Relaxed structures: Pn-3m Cu2O(111) on Pnma CaH2(001)

2 cells of Cu2O(111) on 3 of CaH2(001), with [10-1] along [100]; the film is strained by +2.3% and −1.9% in the plane and −0.4% along its normal. The learned potential PET-MAD placed the film on the substrate, for up to three pairs of terminations. DFT then relaxed up to 6 Å on each side of the interface, with the rest of the substrate held and the rest of the film rigid, and the same atoms of each slab alone.

The interface (36 Ca, 72 Cu, 72 H and 36 O atoms), relaxed in r2SCAN+rVV10:
216
Lattice="0 5.8846 0 -10.6285 0 0 0 0 53.76" pbc="T T F"
H -7.974 3.159 6.518
H -4.431 3.159 6.518
H -0.889 3.159 6.518
H -9.746 0.756 6.977
H -6.203 0.756 6.977
H -2.66 0.756 6.977
Ca -9.742 4.405 7.005
Ca -6.199 4.405 7.005
Ca -2.656 4.405 7.005
H -7.971 5.096 8.137
H -4.429 5.096 8.137
H -0.886 5.096 8.137
Ca -7.973 1.442 8.246
Ca -4.43 1.442 8.246
Ca -0.887 1.442 8.246
H -9.745 3.072 8.844
H -6.203 3.072 8.844
H -2.66 3.072 8.844
H -9.742 0.136 9.757
H -6.199 0.136 9.757
H -2.656 0.136 9.757
Ca -7.972 4.358 10.212
Ca -4.429 4.358 10.212
Ca -0.886 4.358 10.212
H -7.971 2.085 10.453
H -4.428 2.085 10.453
H -0.886 2.085 10.453
H -9.743 3.787 11.408
H -6.2 3.787 11.408
H -2.657 3.787 11.408
Ca -9.743 1.533 11.68
Ca -6.2 1.533 11.68
Ca -2.657 1.533 11.68
H -7.971 5.726 12.109
H -4.428 5.726 12.109
H -0.886 5.726 12.109
H -7.971 2.784 13.114
H -4.428 2.784 13.114
H -0.886 2.784 13.114
Ca -9.743 4.475 13.543
Ca -6.2 4.475 13.543
Ca -2.657 4.475 13.543
H -9.743 0.845 13.815
H -6.2 0.845 13.815
H -2.657 0.845 13.815
H -7.971 5.04 14.789
H -4.428 5.04 14.789
H -0.886 5.04 14.789
Ca -7.971 1.41 15.061
Ca -4.428 1.41 15.061
Ca -0.886 1.41 15.061
H -9.743 3.101 15.491
H -6.2 3.101 15.491
H -2.657 3.101 15.491
H -9.743 0.158 16.495
H -6.2 0.158 16.495
H -2.657 0.158 16.495
Ca -7.971 4.352 16.924
Ca -4.428 4.352 16.924
Ca -0.886 4.352 16.924
H -7.971 2.097 17.197
H -4.428 2.097 17.197
H -0.886 2.097 17.197
H -9.743 3.787 18.171
H -6.2 3.787 18.171
H -2.657 3.787 18.171
Ca -9.743 1.533 18.443
Ca -6.2 1.533 18.443
Ca -2.657 1.533 18.443
H -7.971 5.726 18.872
H -4.428 5.726 18.872
H -0.886 5.726 18.872
H -7.971 2.784 19.877
H -4.428 2.784 19.877
H -0.886 2.784 19.877
Ca -9.743 4.475 20.306
Ca -6.2 4.475 20.306
Ca -2.657 4.475 20.306
H -9.753 0.84 20.559
H -6.188 0.848 20.556
H -2.651 0.846 20.576
H -7.983 5.042 21.488
H -4.411 5.028 21.551
H -0.878 5.022 21.556
Ca -7.961 1.399 21.755
Ca -4.436 1.417 21.792
Ca -0.878 1.387 21.828
H -9.744 3.061 22.224
H -6.229 3.158 22.244
H -2.609 3.08 22.281
H -6.228 0.085 23.171
H -9.688 0.181 23.182
H -2.619 0.154 23.222
Ca -8.031 4.358 23.579
Ca -0.868 4.317 23.694
Ca -4.348 4.405 23.731
H -7.823 2.142 23.815
H -4.55 2.183 23.844
H -0.87 1.991 24.057
H -9.748 3.754 24.725
H -2.577 3.816 24.976
Ca -9.513 1.644 25.082
Ca -2.829 1.55 25.107
Ca -6.24 1.433 25.152
H -4.555 0.095 25.299
H -7.765 5.667 25.427
H -5.092 3.314 25.757
H -10.572 5.76 25.976
O -7.942 2.761 26.519
Cu -7.428 4.668 26.709
O -2.63 0.414 27.025
Cu -4.806 3.245 27.225
Cu -4.426 0.147 27.427
Cu -10.092 5.883 27.401
Cu -9.453 3.192 27.536
Cu -1.768 4.744 27.513
Cu -1.579 1.73 27.747
Cu -7.155 1.605 27.777
O -6.236 5.838 27.846
O -0.652 3.308 27.927
O -4.376 3.139 29.03
O -9.682 0.22 29.21
Cu -6.154 0.084 29.682
Cu -3.491 1.681 29.716
Cu -6.073 3.105 29.729
Cu -3.508 4.634 29.675
Cu -0.803 0.218 29.827
Cu -8.751 1.692 29.783
Cu -0.751 3.235 29.756
Cu -8.751 4.628 29.754
O -2.582 0.206 30.341
O -7.807 3.169 30.338
O -6.152 0.211 31.534
O -0.841 3.152 31.581
Cu -7.892 0.211 32.16
Cu -2.577 0.211 32.16
Cu -10.547 1.682 32.159
Cu -5.234 1.681 32.16
Cu -7.892 3.153 32.16
Cu -2.578 3.153 32.16
Cu -10.548 4.623 32.16
Cu -5.233 4.625 32.159
O -9.632 0.21 32.761
O -4.318 3.152 32.761
O -2.609 0.211 33.995
O -7.923 3.153 33.995
Cu -9.663 0.211 34.597
Cu -4.349 0.211 34.597
Cu -7.005 1.682 34.596
Cu -1.691 1.681 34.597
Cu -9.664 3.153 34.597
Cu -4.349 3.153 34.597
Cu -7.005 4.623 34.597
Cu -1.69 4.625 34.596
O -6.089 0.21 35.198
O -0.775 3.152 35.198
O -9.694 0.211 36.432
O -4.38 3.153 36.432
Cu -6.12 0.211 37.034
Cu -0.807 0.211 37.034
Cu -8.777 1.681 37.034
Cu -3.462 1.682 37.033
Cu -6.121 3.153 37.034
Cu -0.806 3.153 37.034
Cu -8.776 4.625 37.033
Cu -3.462 4.623 37.034
O -2.546 0.21 37.635
O -7.861 3.152 37.635
O -6.152 0.211 38.869
O -0.837 3.153 38.869
Cu -7.892 0.211 39.471
Cu -2.577 0.211 39.471
Cu -10.547 1.682 39.47
Cu -5.234 1.681 39.471
Cu -7.892 3.153 39.471
Cu -2.578 3.153 39.471
Cu -10.548 4.623 39.471
Cu -5.233 4.625 39.47
O -9.632 0.21 40.072
O -4.318 3.152 40.072
O -2.609 0.211 41.306
O -7.923 3.153 41.306
Cu -9.663 0.211 41.908
Cu -4.349 0.211 41.908
Cu -7.005 1.682 41.907
Cu -1.691 1.681 41.908
Cu -9.664 3.153 41.908
Cu -4.349 3.153 41.908
Cu -7.005 4.623 41.908
Cu -1.69 4.625 41.907
O -6.089 0.21 42.509
O -0.775 3.152 42.509
O -9.73 0.222 43.714
O -4.416 3.164 43.714
Cu -8.734 1.699 44.174
Cu -3.469 1.683 44.237
Cu -8.784 4.626 44.237
Cu -3.419 4.641 44.174
Cu -6.384 0.199 44.338
Cu -0.837 0.215 44.321
Cu -1.069 3.141 44.338
Cu -6.151 3.157 44.321
O -2.569 0.23 44.89
O -7.883 3.172 44.89
O -6.683 0.183 46.174
O -1.369 3.125 46.174
Cu -9.055 2.938 46.374
Cu -3.741 5.881 46.374
Cu -8.474 0.268 46.643
Cu -5.634 1.639 46.625
Cu -3.16 3.21 46.643
Cu -0.32 4.582 46.625
Cu -0.41 1.623 46.674
Cu -5.724 4.565 46.674
O -10.157 0.176 47.297
O -4.843 3.119 47.297

The strained slab of Pn-3m Cu2O(111) alone (72 Cu and 36 O atoms), relaxed in r2SCAN+rVV10:
108
Lattice="0 5.8846 0 -10.6285 0 0 0 0 33.6" pbc="T T F"
O -2.121 0.365 6.518
O -7.435 3.027 6.516
Cu -6.56 4.481 7.123
Cu -1.245 4.796 7.124
Cu -3.791 0.139 7.178
Cu -6.64 1.551 7.189
Cu -1.326 1.841 7.191
Cu -9.105 3.253 7.177
Cu -3.199 3.474 7.465
Cu -8.515 5.804 7.462
O -5.594 0.086 7.624
O -0.279 3.306 7.624
O -9.685 0.268 8.921
O -4.372 3.129 8.922
Cu -5.896 0.164 9.466
Cu -0.773 0.251 9.543
Cu -6.088 3.147 9.543
Cu -0.582 3.23 9.467
Cu -8.764 1.709 9.567
Cu -3.45 1.687 9.566
Cu -3.507 4.592 9.679
Cu -8.822 4.69 9.679
O -2.518 0.206 10.114
O -7.833 3.192 10.115
O -6.152 0.23 11.301
O -0.838 3.169 11.301
Cu -7.888 0.229 11.929
Cu -2.573 0.228 11.929
Cu -10.543 1.7 11.928
Cu -5.229 1.699 11.929
Cu -7.887 3.171 11.929
Cu -2.574 3.171 11.929
Cu -10.544 4.641 11.929
Cu -5.229 4.642 11.928
O -9.627 0.228 12.531
O -4.313 3.17 12.531
O -2.604 0.229 13.764
O -7.919 3.171 13.764
Cu -9.659 0.228 14.366
Cu -4.345 0.229 14.366
Cu -7 1.7 14.365
Cu -1.686 1.699 14.366
Cu -9.659 3.171 14.366
Cu -4.344 3.171 14.366
Cu -7.001 4.641 14.366
Cu -1.686 4.642 14.365
O -6.085 0.228 14.968
O -0.77 3.17 14.968
O -9.69 0.229 16.201
O -4.376 3.171 16.201
Cu -6.116 0.228 16.803
Cu -0.802 0.229 16.803
Cu -8.772 1.699 16.803
Cu -3.457 1.7 16.802
Cu -6.117 3.171 16.803
Cu -0.802 3.171 16.803
Cu -8.772 4.642 16.802
Cu -3.458 4.641 16.803
O -2.542 0.228 17.405
O -7.856 3.17 17.405
O -6.147 0.229 18.638
O -0.833 3.171 18.638
Cu -7.888 0.229 19.241
Cu -2.573 0.228 19.24
Cu -10.543 1.7 19.239
Cu -5.229 1.699 19.241
Cu -7.887 3.171 19.24
Cu -2.574 3.171 19.241
Cu -10.544 4.641 19.241
Cu -5.229 4.642 19.239
O -9.627 0.228 19.842
O -4.313 3.17 19.842
O -2.604 0.229 21.076
O -7.919 3.171 21.076
Cu -9.659 0.228 21.677
Cu -4.345 0.229 21.678
Cu -7 1.7 21.677
Cu -1.686 1.699 21.678
Cu -9.659 3.171 21.678
Cu -4.344 3.171 21.677
Cu -7.001 4.641 21.678
Cu -1.686 4.642 21.677
O -6.085 0.228 22.279
O -0.77 3.17 22.279
O -9.726 0.24 23.484
O -4.411 3.182 23.484
Cu -8.729 1.716 23.943
Cu -3.415 4.659 23.943
Cu -3.465 1.701 24.007
Cu -8.779 4.644 24.007
Cu -6.379 0.217 24.107
Cu -0.833 0.233 24.09
Cu -6.147 3.175 24.09
Cu -1.065 3.159 24.107
O -2.565 0.248 24.66
O -7.879 3.19 24.66
O -6.679 0.201 25.944
O -1.364 3.143 25.944
Cu -3.737 0.014 26.144
Cu -9.051 2.956 26.144
Cu -8.47 0.286 26.412
Cu -0.405 1.641 26.444
Cu -5.63 1.657 26.395
Cu -3.156 3.228 26.412
Cu -5.719 4.583 26.444
Cu -0.315 4.6 26.395
O -10.153 0.194 27.067
O -4.838 3.137 27.067
